Relaxed point defects in Be4SSe3 (P3m1)

Each is one defect in a periodic cell, named by the atoms that it adds and removes. Nearby atoms may have rearranged, and its site needn't be the most stable one. Unless it was free, the lattice is the bulk crystal's, which may come from another functional.

One S vacancy (Be28S6Se21, charge +2), relaxed in r2SCAN:
55
Lattice="-7.1803 -6.2183 0 -8.9753 3.1091 0 0 0 -11.836" pbc="T T T"
S -10.791 -4.138 -9.76
S -12.513 -1.061 -9.753
S -1.835 -1.063 -9.756
S -8.981 -0.991 -9.753
S -5.362 -1.034 -9.759
S -7.174 2.043 -9.758
Be -5.381 1.03 -9.077
Be -10.717 -2.063 -9.037
Be -3.604 -2.124 -9.038
Be -9.007 1.077 -9.036
Be -13.862 -2.363 -8.928
Be -7.176 -1.505 -8.926
Be -2.292 0.753 -8.927
Se -8.995 -5.194 -6.853
Se -14.338 -2.083 -6.854
Se -7.181 -2.049 -6.85
Se -10.757 -2.071 -6.827
Se -3.596 -2.083 -6.828
Se -8.983 1.048 -6.828
Se -5.386 1.036 -6.84
Be -7.18 -4.152 -6.138
Be -10.784 -4.14 -6.046
Be -1.804 -1.06 -6.04
Be -12.548 -1.04 -6.041
Be -8.988 -1.027 -6.041
Be -5.37 -1.038 -6.043
Be -7.185 2.051 -6.044
Se -7.177 -4.152 -3.873
Se -10.774 -4.146 -3.833
Se -12.555 -1.042 -3.826
Se -8.976 -1.036 -3.826
Se -5.375 -1.038 -3.828
Se -1.795 -1.048 -3.826
Se -7.177 2.059 -3.83
Be -8.989 -5.191 -3.104
Be -14.338 -2.084 -3.101
Be -10.761 -2.074 -3.062
Be -7.175 -2.054 -3.102
Be -3.587 -2.077 -3.062
Be -8.972 1.04 -3.061
Be -5.379 1.036 -3.066
Se -9.006 -5.198 -0.823
Se -14.331 -2.088 -0.819
Se -10.765 -2.072 -0.816
Se -3.591 -2.078 -0.817
Se -7.181 -2.041 -0.819
Se -8.979 1.04 -0.814
Se -5.385 1.035 -0.825
Be -7.184 -4.152 -0.648
Be -10.79 -4.139 -0.054
Be -1.801 -1.061 -0.051
Be -5.367 -1.036 -0.056
Be -7.183 2.046 -0.054
Be -12.545 -1.036 -0.049
Be -8.993 -1.03 -0.049

One S vacancy (Be28S6Se21, charge -2), loosely relaxed in r2SCAN:
55
Lattice="-7.1803 -6.2183 0 -8.9753 3.1091 0 0 0 -11.836" pbc="T T T"
Be -9.008 -1.07 -11.822
Be -7.194 2.006 -11.82
Be -7.295 -4.339 -11.292
S -10.736 -4.139 -9.792
S -9.033 -1.076 -9.765
S -1.764 -1.066 -9.792
S -12.571 -1.025 -9.772
S -5.242 -0.946 -9.775
S -7.162 1.926 -9.785
Be -8.776 -5.177 -9.424
Be -10.764 -2.066 -9.159
Be -8.93 0.955 -9.182
Be -5.365 1.069 -9.155
Be -5.672 -4.277 -9.095
Be -3.575 -2.102 -9.137
Be -6.514 -2.38 -8.967
Se -8.926 -5.141 -6.967
Se -10.785 -2.056 -6.86
Se -3.583 -2.051 -6.852
Se -14.402 -2.016 -6.922
Se -8.97 1.047 -6.875
Se -5.374 1.053 -6.859
Se -7.17 -2.047 -6.826
Be -10.735 -4.151 -6.134
Be -7.179 -4.128 -6.062
Be -12.609 -1.038 -6.101
Be -8.977 -1.02 -6.088
Be -5.394 -1.029 -6.061
Be -1.779 -0.995 -6.135
Be -7.183 2.112 -6.135
Se -10.772 -4.163 -3.865
Se -1.805 -1.047 -3.866
Se -7.201 -4.159 -3.804
Se -12.604 -1.058 -3.83
Se -8.978 -1.06 -3.82
Se -5.414 -1.058 -3.807
Se -7.195 2.085 -3.847
Be -10.791 -2.082 -3.066
Be -3.596 -2.081 -3.065
Be -8.983 1.028 -3.068
Be -5.396 1.036 -3.075
Be -8.99 -5.197 -3.035
Be -14.406 -2.073 -2.963
Be -7.199 -2.113 -2.944
Se -5.41 1.009 -0.858
Se -9.005 -5.214 -0.814
Se -10.809 -2.095 -0.845
Se -3.616 -2.108 -0.845
Se -8.993 1 -0.849
Se -7.21 -2.175 -0.676
Se -14.451 -2.093 -0.696
Be -10.799 -4.18 -0.047
Be -12.61 -1.076 -0.016
Be -5.409 -1.067 -0.025
Be -1.819 -1.079 -0.043

One S vacancy (Be28S6Se21, charge -1, atomic moments summing to 0.4 μB), relaxed in r2SCAN:
55
Lattice="-7.1803 -6.2183 0 -8.9753 3.1091 0 0 0 -11.836" pbc="T T T"
Be -7.173 2.014 -11.822
Be -7.152 -4.19 -11.502
S -10.771 -4.166 -9.767
S -8.963 -1.141 -9.753
S -1.756 -1.072 -9.77
S -12.583 -0.995 -9.771
S -5.287 -1.015 -9.772
S -7.175 1.947 -9.777
Be -9.043 -5.276 -9.166
Be -5.703 -4.346 -9.154
Be -6.847 -2.333 -9.115
Be -10.771 -2.081 -9.117
Be -3.553 -2.076 -9.125
Be -8.897 0.94 -9.143
Be -5.414 1.021 -9.134
Se -14.421 -2.016 -6.953
Se -8.961 -5.165 -6.904
Se -7.183 -2.077 -6.86
Se -3.587 -2.061 -6.85
Se -8.98 1.028 -6.864
Se -5.395 1.044 -6.855
Se -10.797 -2.07 -6.85
Be -10.771 -4.158 -6.096
Be -7.178 -4.133 -6.061
Be -12.62 -1.042 -6.103
Be -8.98 -1.046 -6.088
Be -5.403 -1.042 -6.08
Be -1.79 -1.029 -6.097
Be -7.199 2.106 -6.138
Se -7.183 2.089 -3.856
Se -10.757 -4.162 -3.839
Se -7.187 -4.156 -3.813
Se -12.582 -1.051 -3.839
Se -8.969 -1.054 -3.83
Se -5.402 -1.052 -3.83
Se -1.791 -1.039 -3.841
Be -10.775 -2.077 -3.062
Be -3.587 -2.074 -3.072
Be -8.966 1.031 -3.066
Be -5.387 1.038 -3.078
Be -8.961 -5.183 -3.012
Be -14.377 -2.067 -3.001
Be -7.181 -2.098 -2.997
Se -5.378 1.025 -0.852
Se -8.936 -5.173 -0.756
Se -10.776 -2.084 -0.828
Se -3.58 -2.077 -0.846
Se -8.969 1.01 -0.836
Se -14.388 -2.085 -0.738
Se -7.17 -2.133 -0.732
Be -10.771 -4.172 -0.037
Be -8.975 -1.069 0
Be -1.785 -1.055 -0.037
Be -12.572 -1.044 -0.028
Be -5.37 -1.045 -0.033

One S vacancy (Be28S6Se21, charge -3, atomic moments summing to 0.5 μB), loosely relaxed in r2SCAN:
55
Lattice="-7.1803 -6.2183 0 -8.9753 3.1091 0 0 0 -11.836" pbc="T T T"
S -10.818 -4.144 -9.798
S -12.493 -1.066 -9.803
S -1.858 -1.093 -9.797
S -8.931 -1.009 -9.795
S -5.321 -0.981 -9.804
S -7.184 2.075 -9.797
Be -7.267 -4.176 -9.694
Be -8.989 -5.224 -9.234
Be -10.701 -2.076 -9.19
Be -7.018 -2.129 -9.2
Be -3.592 -2.113 -9.187
Be -14.348 -1.957 -9.19
Be -8.996 1.056 -9.195
Be -5.388 1.071 -9.19
Se -9.002 -5.196 -6.894
Se -14.365 -2.067 -6.894
Se -10.76 -2.075 -6.89
Se -7.173 -2.07 -6.894
Se -3.601 -2.085 -6.891
Se -8.988 1.046 -6.893
Se -5.394 1.039 -6.889
Be -10.768 -4.167 -6.103
Be -7.203 -4.159 -6.113
Be -12.574 -1.058 -6.11
Be -8.959 -1.039 -6.115
Be -5.401 -1.048 -6.105
Be -1.816 -1.032 -6.105
Be -7.187 2.079 -6.116
Se -7.188 -4.155 -3.86
Se -10.776 -4.147 -3.864
Se -12.565 -1.051 -3.867
Se -8.969 -1.041 -3.869
Se -5.381 -1.043 -3.866
Se -1.799 -1.049 -3.865
Se -7.187 2.066 -3.871
Be -10.761 -2.069 -3.073
Be -3.587 -2.081 -3.076
Be -8.977 1.036 -3.071
Be -5.387 1.039 -3.075
Be -8.992 -5.191 -3.004
Be -14.355 -2.078 -3.005
Be -7.174 -2.068 -3.006
Se -10.738 -2.071 -0.86
Se -3.602 -2.096 -0.865
Se -5.392 1.039 -0.867
Se -8.988 1.06 -0.856
Se -8.978 -5.181 -0.833
Se -14.364 -2.067 -0.831
Se -7.175 -2.08 -0.832
Be -10.746 -4.186 -0.083
Be -12.584 -1.096 -0.093
Be -5.422 -1.054 -0.092
Be -8.914 -1.037 -0.076
Be -1.833 -0.999 -0.083
Be -7.173 2.116 -0.078

One Se vacancy (Be28S7Se20, charge +2), loosely relaxed in r2SCAN:
55
Lattice="-7.1803 -6.2183 0 -8.9753 3.1091 0 0 0 -11.836" pbc="T T T"
S -7.178 -4.145 -9.758
S -12.559 -1.039 -9.763
S -7.18 2.068 -9.761
S -10.761 -4.149 -9.747
Be -14.355 -2.072 -9.716
S -8.974 -1.037 -9.749
S -5.383 -1.031 -9.744
S -1.801 -1.041 -9.747
Be -8.977 -5.194 -9.129
Be -10.756 -2.083 -9.131
Be -7.171 -2.056 -9.131
Be -3.596 -2.065 -9.13
Be -8.988 1.038 -9.134
Be -5.366 1.043 -9.129
Se -8.973 -5.192 -6.859
Se -10.782 -2.093 -6.862
Se -7.16 -2.071 -6.86
Se -3.61 -2.08 -6.858
Se -8.989 1.075 -6.864
Se -5.374 1.053 -6.857
Be -8.978 -1.03 -6.069
Be -10.779 -4.158 -6.023
Be -5.375 -1.047 -6.021
Be -1.802 -1.026 -6.025
Be -7.577 -3.922 -5.899
Be -12.167 -0.814 -5.898
Be -7.179 1.617 -5.896
Se -10.769 -4.147 -3.82
Se -7.19 -4.14 -3.817
Se -12.548 -1.033 -3.815
Se -8.973 -1.037 -3.84
Se -5.378 -1.042 -3.818
Se -1.793 -1.036 -3.821
Se -7.178 2.06 -3.811
Be -14.355 -2.067 -3.099
Be -8.988 -5.188 -3.029
Be -10.745 -2.082 -3.03
Be -7.174 -2.045 -3.034
Be -3.583 -2.049 -3.028
Be -8.993 1.03 -3.033
Be -5.361 1.029 -3.03
Se -8.98 -5.183 -0.814
Se -14.361 -2.068 -0.829
Se -10.758 -2.076 -0.814
Se -7.178 -2.055 -0.817
Se -3.592 -2.06 -0.813
Se -8.985 1.036 -0.817
Se -5.377 1.037 -0.815
Be -7.207 -4.13 -0.064
Be -12.539 -1.026 -0.067
Be -7.182 2.039 -0.065
Be -10.77 -4.15 -0.03
Be -8.975 -1.038 -0.03
Be -5.386 -1.038 -0.028
Be -1.798 -1.039 -0.03

One Se vacancy (Be28S7Se20, charge -2), loosely relaxed in r2SCAN:
55
Lattice="-7.1803 -6.2183 0 -8.9753 3.1091 0 0 0 -11.836" pbc="T T T"
Be -7.181 -4.095 -11.787
S -9.005 -0.997 -9.756
S -5.35 -0.988 -9.752
S -10.768 -4.111 -9.745
S -7.177 -4.112 -9.695
S -12.57 -1.003 -9.748
S -1.783 -1.011 -9.739
S -7.174 2.093 -9.736
Be -8.962 -5.141 -9.055
Be -14.364 -2.035 -9.052
Be -10.781 -2.035 -9.073
Be -7.176 -1.991 -9.135
Be -3.576 -2.034 -9.072
Be -8.972 1.063 -9.076
Be -5.37 1.074 -9.065
Se -7.18 -1.93 -6.958
Se -8.938 -5.102 -6.83
Se -14.395 -1.991 -6.825
Se -10.79 -2.025 -6.83
Se -3.571 -2.013 -6.83
Se -8.973 1.099 -6.833
Se -5.368 1.113 -6.815
Be -8.983 -1.004 -6.057
Be -5.389 -0.99 -6.053
Be -10.726 -4.113 -6.022
Be -7.179 -3.915 -6
Be -12.604 -0.996 -6.028
Be -1.771 -0.958 -6.04
Be -7.183 2.146 -6.041
Be -7.212 -3.408 -3.963
Se -8.954 -1.195 -3.866
Se -5.442 -1.121 -3.862
Se -10.611 -4.204 -3.798
Se -12.72 -1.034 -3.806
Se -1.703 -1.011 -3.806
Se -7.181 2.122 -3.807
Be -10.821 -2.086 -3.119
Be -3.6 -2.032 -3.112
Be -8.916 0.9 -3.109
Be -5.344 0.971 -3.082
Be -8.477 -5.128 -2.983
Be -5.908 -5.107 -2.992
Se -8.948 -5.171 -0.762
Se -14.392 -2.062 -0.769
Se -10.784 -2.066 -0.835
Se -7.177 -2.088 -0.785
Se -3.583 -2.053 -0.831
Se -8.967 1.018 -0.832
Se -5.383 1.039 -0.824
Be -10.77 -4.143 -0.04
Be -8.941 -1.072 -0.039
Be -5.421 -1.058 -0.037
Be -12.574 -1.028 -0.046
Be -1.784 -1.038 -0.031
Be -7.186 2.073 -0.031

One Se vacancy (Be28S7Se20, charge +1, atomic moments summing to 0.3 μB), relaxed in r2SCAN:
55
Lattice="-7.1803 -6.2183 0 -8.9753 3.1091 0 0 0 -11.836" pbc="T T T"
S -1.803 -1.047 -9.751
S -10.756 -4.149 -9.748
S -7.174 -4.148 -9.744
S -12.566 -1.042 -9.746
S -8.977 -1.036 -9.745
S -5.388 -1.028 -9.747
S -7.179 2.074 -9.744
Be -14.356 -2.071 -9.502
Be -8.973 -5.202 -9.1
Be -10.76 -2.085 -9.096
Be -7.172 -2.055 -9.097
Be -3.605 -2.063 -9.101
Be -8.99 1.04 -9.099
Be -5.361 1.046 -9.1
Se -8.935 -5.203 -6.847
Se -10.811 -2.068 -6.846
Se -7.169 -2.096 -6.844
Se -3.624 -2.106 -6.848
Se -8.966 1.081 -6.848
Se -5.376 1.077 -6.85
Be -10.744 -4.148 -6.052
Be -1.81 -1.055 -6.052
Be -8.98 -1.021 -6.071
Be -7.259 -4.102 -6.001
Be -12.493 -0.996 -6.002
Be -5.393 -1.027 -6.05
Be -7.168 1.976 -5.998
Se -10.759 -4.145 -3.828
Se -7.166 -4.149 -3.828
Se -12.568 -1.044 -3.828
Se -8.973 -1.034 -3.843
Se -5.385 -1.034 -3.827
Se -1.794 -1.043 -3.83
Se -7.177 2.078 -3.827
Be -8.972 -5.185 -3.055
Be -14.354 -2.069 -3.061
Be -10.757 -2.071 -3.052
Be -7.176 -2.058 -3.053
Be -3.589 -2.064 -3.054
Be -8.978 1.036 -3.051
Be -5.369 1.042 -3.053
Se -8.975 -5.18 -0.822
Se -14.361 -2.069 -0.816
Se -10.767 -2.071 -0.818
Se -7.182 -2.064 -0.818
Se -3.592 -2.066 -0.822
Se -8.979 1.04 -0.817
Se -5.382 1.04 -0.819
Be -10.769 -4.15 -0.032
Be -7.194 -4.141 -0.047
Be -12.554 -1.031 -0.049
Be -8.978 -1.039 -0.029
Be -5.388 -1.038 -0.032
Be -1.799 -1.04 -0.034
Be -7.182 2.055 -0.046

One Se vacancy (Be28S7Se20, charge -1, atomic moments summing to 0.5 μB), relaxed in r2SCAN:
55
Lattice="-7.1803 -6.2183 0 -8.9753 3.1091 0 0 0 -11.836" pbc="T T T"
Be -7.181 -4.106 -11.811
S -8.988 -1.015 -9.762
S -5.371 -1.011 -9.757
S -10.76 -4.132 -9.748
S -7.178 -4.123 -9.71
S -12.574 -1.02 -9.745
S -1.784 -1.01 -9.742
S -7.175 2.096 -9.74
Be -8.954 -5.147 -9.054
Be -10.774 -2.051 -9.091
Be -14.373 -2.038 -9.052
Be -7.179 -2.029 -9.123
Be -3.58 -2.046 -9.091
Be -8.97 1.055 -9.089
Be -5.375 1.058 -9.084
Se -7.183 -1.98 -6.908
Se -8.935 -5.113 -6.792
Se -14.399 -1.997 -6.788
Se -10.797 -2.044 -6.843
Se -3.569 -2.024 -6.843
Se -8.967 1.072 -6.838
Se -5.376 1.089 -6.827
Be -8.997 -1.02 -6.073
Be -5.38 -1.006 -6.074
Be -10.751 -4.126 -6.036
Be -12.585 -0.998 -6.04
Be -1.77 -0.99 -6.048
Be -7.183 2.121 -6.048
Be -7.186 -3.963 -5.935
Se -8.948 -1.201 -3.864
Se -5.452 -1.16 -3.865
Se -10.664 -4.221 -3.806
Se -12.67 -1.026 -3.808
Se -1.705 -1.003 -3.817
Se -7.186 2.129 -3.816
Be -7.186 -2.924 -3.695
Be -8.625 -5.072 -3.055
Be -10.818 -2.111 -3.092
Be -3.578 -2.033 -3.09
Be -8.913 0.929 -3.082
Be -5.391 0.967 -3.061
Be -14.704 -1.938 -3.049
Se -8.94 -5.169 -0.806
Se -14.392 -2.057 -0.803
Se -10.787 -2.073 -0.832
Se -7.179 -2.105 -0.839
Se -3.581 -2.06 -0.831
Se -8.965 1.017 -0.829
Se -5.385 1.029 -0.823
Be -8.942 -1.079 -0.052
Be -10.761 -4.153 -0.045
Be -5.422 -1.07 -0.048
Be -12.579 -1.034 -0.043
Be -1.783 -1.034 -0.039
Be -7.184 2.076 -0.038

One Se vacancy (Be28S7Se20, charge -3, atomic moments summing to 0.6 μB), loosely relaxed in r2SCAN:
55
Lattice="-7.1803 -6.2183 0 -8.9753 3.1091 0 0 0 -11.836" pbc="T T T"
Be -7.18 -4.087 -11.826
S -10.78 -4.099 -9.743
S -7.178 -4.117 -9.713
S -12.559 -0.995 -9.743
S -8.992 -0.995 -9.743
S -5.358 -0.993 -9.741
S -1.788 -1.013 -9.742
S -7.177 2.085 -9.74
Be -8.981 -5.146 -9.066
Be -14.351 -2.046 -9.063
Be -10.774 -2.024 -9.062
Be -7.175 -2.007 -9.088
Be -3.579 -2.031 -9.062
Be -8.975 1.066 -9.065
Be -5.375 1.073 -9.061
Se -8.967 -5.109 -6.86
Se -14.376 -2.006 -6.857
Se -7.181 -1.972 -6.898
Se -10.781 -2.019 -6.827
Se -3.577 -2.021 -6.827
Se -8.98 1.102 -6.831
Se -5.38 1.102 -6.824
Be -10.744 -4.108 -6.019
Be -7.186 -3.997 -6.001
Be -12.599 -1.005 -6.016
Be -8.98 -0.99 -6.012
Be -5.385 -0.995 -6.013
Be -1.789 -0.948 -6.037
Be -7.184 2.151 -6.039
Be -7.161 -4.068 -3.968
Se -10.726 -4.141 -3.805
Se -5.4 -1.055 -3.848
Se -12.614 -1.018 -3.801
Se -8.958 -1.05 -3.848
Se -1.762 -0.963 -3.816
Se -7.176 2.124 -3.817
Be -10.754 -2.018 -3.134
Be -3.603 -2.01 -3.132
Be -8.968 0.999 -3.129
Be -5.364 1.005 -3.124
Be -8.728 -5.084 -3.021
Be -14.596 -1.996 -3.009
Se -8.972 -5.157 -0.764
Se -14.36 -2.053 -0.761
Se -7.178 -2.07 -0.792
Se -10.767 -2.045 -0.828
Se -3.59 -2.045 -0.83
Se -5.384 1.049 -0.826
Se -8.974 1.051 -0.826
Be -10.777 -4.129 -0.037
Be -8.93 -1.052 -0.037
Be -5.429 -1.051 -0.036
Be -12.558 -1.021 -0.037
Be -1.798 -1.021 -0.034
Be -7.175 2.084 -0.034

One interstitial S atom (Be28S8Se21, charge -2), loosely relaxed in r2SCAN:
57
Lattice="-7.1803 -6.2183 0 -8.9753 3.1091 0 0 0 -11.836" pbc="T T T"
Be -7.205 -4.03 -11.774
Be -1.893 -1.107 -11.779
Be -7.076 2.029 -11.773
S -7.25 -3.496 -9.803
S -2.346 -1.373 -9.802
S -5.402 -1.044 -9.758
S -9.121 -0.812 -9.754
S -6.58 1.783 -9.805
S -10.511 -4.131 -9.747
S -12.679 -1.264 -9.748
S -16.132 -3.111 -9.639
Be -8.583 -4.873 -9.118
Be -14.25 -2.578 -9.116
Be -3.901 -2.365 -9.12
Be -10.769 -2.07 -9.13
Be -7.309 -1.649 -9.124
Be -4.952 0.92 -9.126
Be -9.465 1.229 -9.107
Se -8.944 -5.153 -6.844
Se -14.344 -2.11 -6.845
Se -10.771 -2.071 -6.843
Se -3.647 -2.126 -6.828
Se -7.21 -1.994 -6.833
Se -9.016 1.047 -6.841
Se -5.306 1.016 -6.833
Be -10.728 -4.147 -6.058
Be -7.162 -4.131 -6.109
Be -12.582 -1.081 -6.058
Be -9.007 -1.008 -6.055
Be -5.391 -1.041 -6.057
Be -1.823 -1.034 -6.102
Be -7.172 2.043 -6.106
Se -10.743 -4.138 -3.818
Se -7.165 -4.138 -3.833
Se -12.569 -1.063 -3.818
Se -8.999 -1.018 -3.815
Se -5.386 -1.038 -3.831
Se -1.808 -1.031 -3.83
Se -7.174 2.059 -3.831
Be -3.602 -2.088 -3.062
Be -7.19 -2.045 -3.064
Be -5.356 1.037 -3.063
Be -8.955 -5.176 -3.016
Be -14.364 -2.081 -3.013
Be -10.769 -2.068 -3.024
Be -8.979 1.058 -3.013
Se -3.642 -2.122 -0.863
Se -7.212 -1.995 -0.865
Se -5.31 1.029 -0.865
Se -8.94 -5.197 -0.789
Se -14.401 -2.083 -0.785
Se -10.775 -2.066 -0.803
Se -8.974 1.086 -0.784
Be -10.703 -4.156 -0.005
Be -12.612 -1.094 -0.007
Be -9.008 -0.97 -0.008
Be -5.393 -1.038 -0.029

One interstitial Se atom (Be28S7Se22, charge -2), relaxed in r2SCAN:
57
Lattice="-7.1803 -6.2183 0 -8.9753 3.1091 0 0 0 -11.836" pbc="T T T"
Be -7.206 -4.033 -11.794
Be -1.892 -1.112 -11.802
Be -7.075 2.032 -11.793
S -10.515 -4.12 -9.773
S -7.259 -3.457 -9.829
S -2.373 -1.414 -9.832
S -12.663 -1.269 -9.776
S -5.402 -1.045 -9.782
S -9.122 -0.82 -9.782
S -6.54 1.775 -9.831
Se -16.136 -3.113 -9.719
Be -10.764 -2.068 -9.153
Be -8.619 -4.775 -9.118
Be -14.153 -2.594 -9.118
Be -3.928 -2.383 -9.14
Be -7.304 -1.619 -9.142
Be -4.928 0.903 -9.146
Be -9.531 1.149 -9.108
Se -8.947 -5.142 -6.866
Se -14.33 -2.114 -6.867
Se -10.77 -2.071 -6.867
Se -3.652 -2.13 -6.852
Se -7.208 -1.991 -6.855
Se -9.024 1.039 -6.862
Se -5.3 1.013 -6.857
Be -10.73 -4.143 -6.076
Be -7.156 -4.13 -6.139
Be -12.576 -1.081 -6.073
Be -9.008 -1.012 -6.074
Be -5.39 -1.041 -6.077
Be -1.828 -1.032 -6.132
Be -7.169 2.037 -6.136
Se -7.163 -4.137 -3.862
Se -5.386 -1.038 -3.856
Se -1.809 -1.031 -3.86
Se -7.176 2.054 -3.859
Se -10.741 -4.136 -3.842
Se -12.565 -1.062 -3.839
Se -8.997 -1.024 -3.842
Be -3.603 -2.086 -3.089
Be -7.188 -2.045 -3.09
Be -5.354 1.037 -3.091
Be -8.955 -5.176 -3.045
Be -14.361 -2.082 -3.044
Be -10.767 -2.068 -3.046
Be -8.98 1.052 -3.043
Se -3.644 -2.123 -0.893
Se -7.211 -1.996 -0.894
Se -5.311 1.026 -0.896
Se -8.941 -5.195 -0.822
Se -14.396 -2.083 -0.82
Se -10.773 -2.069 -0.828
Se -8.972 1.084 -0.818
Be -5.393 -1.04 -0.057
Be -10.703 -4.159 -0.038
Be -12.61 -1.096 -0.041
Be -9.006 -0.969 -0.042

One interstitial Se atom (Be28S7Se22, charge -1, atomic moments summing to 0.7 μB), relaxed in r2SCAN:
57
Lattice="-7.1803 -6.2183 0 -8.9753 3.1091 0 0 0 -11.836" pbc="T T T"
Be -1.877 -1.076 -11.835
S -7.663 -3.515 -9.968
S -10.735 -4.159 -9.769
S -12.581 -1.189 -9.778
S -2.237 -1.223 -9.788
S -5.41 -1.135 -9.786
S -9.084 -0.819 -9.766
S -6.715 1.768 -9.818
Se -6.995 -5.95 -9.69
Be -8.93 -4.997 -9.101
Be -3.797 -2.292 -9.11
Be -10.748 -2.064 -9.136
Be -7.287 -1.747 -9.091
Be -5.106 0.845 -9.095
Be -9.339 1.222 -9.101
Be -13.995 -2.52 -9.04
Se -8.959 -5.163 -6.859
Se -10.743 -2.079 -6.869
Se -7.182 -2.033 -6.86
Se -8.993 1.06 -6.867
Se -14.277 -2.114 -6.831
Se -3.612 -2.128 -6.848
Se -5.32 0.995 -6.842
Be -10.739 -4.151 -6.072
Be -7.143 -4.157 -6.143
Be -5.368 -1.064 -6.073
Be -8.981 -1.018 -6.09
Be -1.811 -1.042 -6.109
Be -7.154 2.036 -6.095
Be -12.53 -1.076 -6.048
Se -7.159 -4.152 -3.878
Se -5.367 -1.051 -3.859
Se -8.981 -1.022 -3.856
Se -1.79 -1.043 -3.858
Se -10.747 -4.141 -3.846
Se -12.545 -1.056 -3.826
Se -7.166 2.057 -3.844
Be -8.959 -5.186 -3.078
Be -14.347 -2.075 -3.053
Be -10.748 -2.073 -3.053
Be -7.176 -2.053 -3.12
Be -3.581 -2.086 -3.08
Be -5.354 1.026 -3.093
Be -8.967 1.05 -3.045
Se -8.979 -5.201 -0.856
Se -3.62 -2.115 -0.872
Se -7.203 -1.993 -0.922
Se -5.337 1.019 -0.889
Se -14.388 -2.067 -0.825
Se -10.758 -2.077 -0.828
Se -8.979 1.087 -0.809
Be -7.255 -4.044 -0.071
Be -12.585 -1.088 -0.056
Be -5.392 -1.059 -0.07
Be -10.749 -4.168 -0.043
Be -8.992 -0.978 -0.038
Be -7.097 2.043 -0.01

One interstitial Be atom (Be29S7Se21, charge +2), loosely relaxed in r2SCAN:
57
Lattice="-7.1803 -6.2183 0 -8.9753 3.1091 0 0 0 -11.836" pbc="T T T"
Be -12.565 -1.051 -11.569
S -10.771 -4.162 -9.754
S -7.18 -4.161 -9.757
S -8.974 -1.05 -9.757
S -5.386 -1.054 -9.758
S -1.793 -1.051 -9.756
S -7.178 2.056 -9.758
S -12.564 -1.05 -9.609
Be -8.974 -5.194 -9.096
Be -14.404 -2.111 -9.073
Be -10.724 -2.109 -9.073
Be -7.175 -2.086 -9.092
Be -3.587 -2.032 -9.071
Be -8.976 1.022 -9.091
Be -5.385 1.026 -9.091
Se -8.978 -5.192 -6.856
Se -7.183 -2.083 -6.856
Se -8.977 1.024 -6.854
Se -5.388 1.025 -6.855
Se -14.39 -2.095 -6.842
Se -10.749 -2.099 -6.843
Se -3.59 -2.056 -6.84
Be -12.57 -1.054 -6.326
Be -10.777 -4.184 -6.086
Be -7.204 -4.149 -6.087
Be -8.964 -1.043 -6.09
Be -5.406 -1.047 -6.091
Be -1.779 -1.043 -6.088
Be -7.181 2.037 -6.092
Se -12.565 -1.054 -3.89
Se -10.772 -4.184 -3.838
Se -7.198 -4.148 -3.841
Se -8.96 -1.04 -3.844
Se -5.402 -1.045 -3.845
Se -1.777 -1.044 -3.842
Se -7.178 2.039 -3.846
Be -8.973 -5.193 -3.061
Be -14.435 -2.126 -3.149
Be -10.694 -2.128 -3.15
Be -7.18 -2.081 -3.064
Be -3.588 -1.996 -3.149
Be -8.971 1.028 -3.064
Be -5.384 1.022 -3.064
Be -12.566 -1.054 -1.79
Se -8.98 -5.187 -0.825
Se -14.336 -2.068 -0.821
Se -10.798 -2.071 -0.819
Se -7.217 -2.079 -0.829
Se -3.589 -2.105 -0.82
Se -5.373 0.992 -0.828
Se -8.956 1.052 -0.829
Be -10.794 -4.23 0.001
Be -7.232 -4.115 -0.004
Be -5.456 -1.067 -0.006
Be -8.952 -0.989 -0.005
Be -1.736 -1.036 -0.004
Be -7.14 1.998 -0.005

S in place of one Be atom (Be27S8Se21, charge -2), loosely relaxed in r2SCAN:
56
Lattice="-7.1803 -6.2183 0 -8.9753 3.1091 0 0 0 -11.836" pbc="T T T"
Be -10.802 -4.105 -11.829
Be -7.235 -4.016 -11.826
Be -5.371 -0.97 -11.813
Be -1.759 -0.955 -11.824
Be -12.52 -0.92 -11.833
Be -8.992 -0.946 -11.803
S -14.276 -3.223 -10.073
S -7.376 -4.007 -9.795
S -12.37 -0.913 -9.797
S -10.869 -4.231 -9.724
S -9.093 -1.172 -9.708
S -5.259 -1.234 -9.724
S -1.711 -0.988 -9.719
S -7.204 1.03 -9.682
Be -8.977 -5.104 -9.115
Be -10.865 -2.139 -9.108
Be -7.228 -2.113 -9.098
Be -3.441 -2.115 -9.109
Be -5.3 0.746 -8.988
Be -9.102 0.813 -8.978
Se -8.971 -5.15 -6.834
Se -10.788 -2.072 -6.824
Se -3.578 -2.056 -6.824
Se -14.364 -2.043 -6.846
Se -7.188 -2.039 -6.827
Se -5.368 1.047 -6.773
Se -9.012 1.051 -6.766
Be -7.136 -4.146 -6.086
Be -12.614 -1.049 -6.081
Be -5.381 -1.03 -6.051
Be -7.19 2.157 -6.076
Be -10.755 -4.134 -6.043
Be -8.996 -1.033 -6.044
Be -1.819 -1.004 -6.042
Se -10.772 -4.092 -3.803
Se -7.206 -4.064 -3.839
Se -12.536 -0.965 -3.841
Se -8.979 -0.979 -3.8
Se -5.381 -0.993 -3.804
Se -1.792 -0.967 -3.804
Se -7.178 2.135 -3.813
Be -14.358 -1.95 -3.12
Be -8.972 -5.11 -3.027
Be -10.769 -2.014 -3.026
Be -7.184 -2.001 -3.021
Be -3.572 -2.008 -3.032
Be -8.97 1.111 -3.018
Be -5.386 1.095 -3.026
Se -14.368 -1.804 -0.957
Se -8.987 -5.097 -0.81
Se -10.762 -2.007 -0.812
Se -3.557 -1.951 -0.818
Se -7.192 -1.939 -0.795
Se -5.404 1.128 -0.812
Se -8.955 1.15 -0.799
Be -7.163 2.394 -0.117
